Relaxed point defects in GeSb2Se4 (R3m)

Each is one defect in a periodic cell, named by the atoms that it adds and removes. Nearby atoms may have rearranged, and its site needn't be the most stable one. Unless it was free, the lattice is the bulk crystal's, which may come from another functional.

Sb in place of one Ge atom (Ge15Sb33Se64, charge +1), relaxed in r2SCAN+rVV10:
112
Lattice="-15.9363 0 0 -7.9681 -13.8012 0 -7.9681 4.6004 13.2059" pbc="T T T"
Ge -17.919 -10.341 0.031
Ge -13.939 -10.342 0.031
Ge -9.956 -10.28 0.022
Ge -5.959 -10.278 0.023
Ge -19.925 -6.884 0.031
Ge -15.929 -6.894 0.032
Ge -11.933 -6.886 0.031
Ge -7.96 -6.875 0.03
Ge -13.881 -3.478 0.022
Ge -9.934 -3.453 0.031
Ge -5.985 -3.452 0.028
Ge -2.035 -3.478 0.02
Ge -11.88 -0.019 0.02
Ge -7.96 -0.007 0.03
Ge -4.036 -0.021 0.018
Sb -15.929 0.012 0.077
Se -17.913 -12.658 1.292
Se -13.947 -12.659 1.291
Se -21.841 -12.611 1.334
Se -10.022 -12.614 1.334
Se -19.919 -9.182 1.293
Se -15.933 -9.196 1.287
Se -11.943 -9.185 1.292
Se -7.963 -9.166 1.293
Se -17.938 -5.745 1.292
Se -13.926 -5.747 1.293
Se -9.949 -5.744 1.296
Se -5.979 -5.742 1.296
Se -15.933 -2.36 1.333
Se -11.919 -2.31 1.292
Se -7.963 -2.302 1.296
Se -4.007 -2.31 1.29
Se -23.9 -11.511 4.135
Se -19.916 -11.508 4.134
Se -15.932 -11.506 4.128
Se -11.949 -11.508 4.133
Se -21.908 -8.061 4.128
Se -17.924 -8.057 4.128
Se -13.942 -8.058 4.127
Se -9.957 -8.061 4.127
Se -19.913 -4.605 4.127
Se -15.932 -4.603 4.129
Se -11.951 -4.605 4.127
Se -7.965 -4.607 4.127
Se -17.924 -1.157 4.134
Se -13.941 -1.157 4.134
Se -9.958 -1.153 4.128
Se -5.971 -1.153 4.128
Sb -25.896 -10.353 5.676
Sb -21.911 -10.353 5.676
Sb -17.923 -10.355 5.675
Sb -13.948 -10.354 5.675
Sb -23.904 -6.908 5.674
Sb -19.921 -6.907 5.671
Sb -15.935 -6.911 5.673
Sb -11.951 -6.907 5.67
Sb -21.912 -3.457 5.674
Sb -17.931 -3.461 5.673
Sb -13.938 -3.461 5.673
Sb -9.958 -3.457 5.674
Sb -19.924 -0.009 5.675
Sb -15.935 -0.008 5.666
Sb -11.946 -0.009 5.675
Sb -7.967 -0.007 5.67
Se -23.898 -9.2 7.606
Se -19.914 -9.199 7.609
Se -15.93 -9.198 7.602
Se -11.945 -9.2 7.608
Se -17.922 -5.752 7.611
Se -13.936 -5.752 7.61
Se -21.907 -5.749 7.606
Se -9.953 -5.749 7.604
Se -19.913 -2.3 7.606
Se -15.93 -2.299 7.617
Se -11.946 -2.3 7.606
Se -7.961 -2.299 7.605
Se -17.918 1.15 7.614
Se -13.94 1.15 7.615
Se -9.953 1.154 7.61
Se -5.968 1.153 7.609
Sb -15.934 -4.576 9.442
Sb -19.904 2.299 9.44
Sb -11.964 2.3 9.443
Sb -25.893 -8.039 9.458
Sb -21.912 -8.039 9.458
Sb -17.932 -8.04 9.451
Sb -13.936 -8.04 9.451
Sb -23.903 -4.593 9.458
Sb -19.922 -4.593 9.457
Sb -11.947 -4.593 9.457
Sb -21.912 -1.146 9.457
Sb -17.925 -1.143 9.458
Sb -13.944 -1.142 9.458
Sb -9.957 -1.146 9.456
Sb -15.934 2.306 9.459
Sb -7.965 2.3 9.45
Se -27.885 -6.895 11.04
Se -23.903 -6.894 11.045
Se -19.92 -6.895 11.04
Se -15.934 -6.886 11.031
Se -25.893 -3.447 11.046
Se -21.913 -3.447 11.045
Se -17.926 -3.448 11.041
Se -13.942 -3.447 11.042
Se -23.903 0.002 11.038
Se -19.92 0.004 11.041
Se -15.934 0.003 11.04
Se -11.948 0.003 11.042
Se -21.897 3.445 11.031
Se -9.968 3.446 11.032
Se -17.926 3.456 11.042
Se -13.942 3.455 11.042

Ge in place of one Sb atom (Ge17Sb31Se64, charge -1), relaxed in r2SCAN+rVV10:
112
Lattice="-15.9363 0 0 -7.9681 -13.8012 0 -7.9681 4.6004 13.2059" pbc="T T T"
Ge -21.906 -10.346 0.037
Ge -17.919 -10.345 0.034
Ge -13.941 -10.344 0.036
Ge -9.955 -10.346 0.038
Ge -19.912 -6.9 0.024
Ge -15.929 -6.9 0.032
Ge -11.949 -6.898 0.025
Ge -7.963 -6.895 0.034
Ge -17.922 -3.447 0.035
Ge -13.937 -3.447 0.034
Ge -9.953 -3.448 0.034
Ge -5.971 -3.448 0.034
Ge -15.93 0.004 0.037
Ge -11.945 0.004 0.037
Ge -7.963 0.003 0.031
Ge -3.979 0.004 0.037
Se -9.957 -12.65 1.294
Se -21.91 -12.65 1.293
Se -17.928 -12.646 1.291
Se -13.94 -12.647 1.291
Se -19.916 -9.203 1.288
Se -15.934 -9.197 1.293
Se -11.951 -9.203 1.291
Se -7.966 -9.2 1.292
Se -9.963 -5.751 1.285
Se -5.969 -5.751 1.283
Se -17.922 -5.748 1.285
Se -13.944 -5.747 1.287
Se -15.933 -2.299 1.291
Se -11.951 -2.298 1.291
Se -7.965 -2.299 1.288
Se -3.979 -2.299 1.291
Se -23.906 -11.512 4.14
Se -19.924 -11.511 4.133
Se -15.937 -11.514 4.148
Se -11.951 -11.511 4.133
Se -21.91 -8.061 4.148
Se -13.941 -8.057 4.149
Se -9.964 -8.061 4.146
Se -19.919 -4.612 4.149
Se -15.936 -4.608 4.134
Se -11.955 -4.612 4.147
Se -7.969 -4.612 4.14
Se -17.928 -1.159 4.14
Se -13.945 -1.159 4.138
Se -9.958 -1.158 4.146
Se -5.979 -1.158 4.147
Se -17.934 -8.057 4.151
Sb -25.906 -10.358 5.685
Sb -21.913 -10.358 5.685
Sb -17.932 -10.36 5.686
Sb -13.95 -10.359 5.687
Sb -23.911 -6.905 5.7
Sb -19.936 -6.904 5.723
Sb -15.94 -6.911 5.687
Sb -11.946 -6.904 5.722
Sb -21.923 -3.463 5.699
Sb -17.93 -3.466 5.686
Sb -13.948 -3.466 5.684
Sb -9.959 -3.463 5.698
Sb -19.929 -0.006 5.684
Sb -15.94 -0.011 5.688
Sb -11.951 -0.006 5.683
Sb -7.971 -0.023 5.72
Se -23.902 -9.199 7.62
Se -19.923 -9.203 7.62
Se -15.934 -9.203 7.624
Se -11.947 -9.202 7.619
Se -21.936 -5.74 7.62
Se -17.929 -5.75 7.619
Se -13.939 -5.749 7.617
Se -9.933 -5.739 7.618
Se -19.922 -2.305 7.62
Se -15.933 -2.303 7.618
Se -11.944 -2.304 7.619
Se -7.966 -2.325 7.616
Se -17.927 1.149 7.617
Se -13.941 1.148 7.618
Se -9.96 1.145 7.618
Se -5.972 1.146 7.619
Sb -25.872 -8.006 9.481
Sb -21.941 -8.006 9.483
Sb -17.941 -8.04 9.464
Sb -13.937 -8.039 9.462
Ge -23.908 -4.596 9.464
Sb -19.972 -4.592 9.478
Sb -15.938 -4.59 9.469
Sb -11.905 -4.591 9.481
Sb -21.935 -1.19 9.482
Sb -9.94 -1.19 9.479
Sb -17.931 -1.147 9.476
Sb -13.943 -1.147 9.477
Sb -19.918 2.303 9.468
Sb -15.938 2.309 9.475
Sb -11.958 2.301 9.469
Sb -7.97 2.292 9.461
Se -15.938 -6.899 11.044
Se -23.906 -6.828 11.012
Se -25.83 -3.482 11.008
Se -21.982 -3.485 11.008
Se -17.943 -3.45 11.05
Se -19.929 -0.01 11.05
Se -11.945 -0.01 11.05
Se -21.914 3.452 11.043
Se -17.924 3.462 11.05
Se -9.962 3.451 11.045
Se -27.878 -6.892 11.058
Se -19.933 -6.892 11.058
Se -13.932 -3.45 11.051
Se -23.906 -0.012 11.058
Se -15.937 0.001 11.056
Se -13.951 3.461 11.05
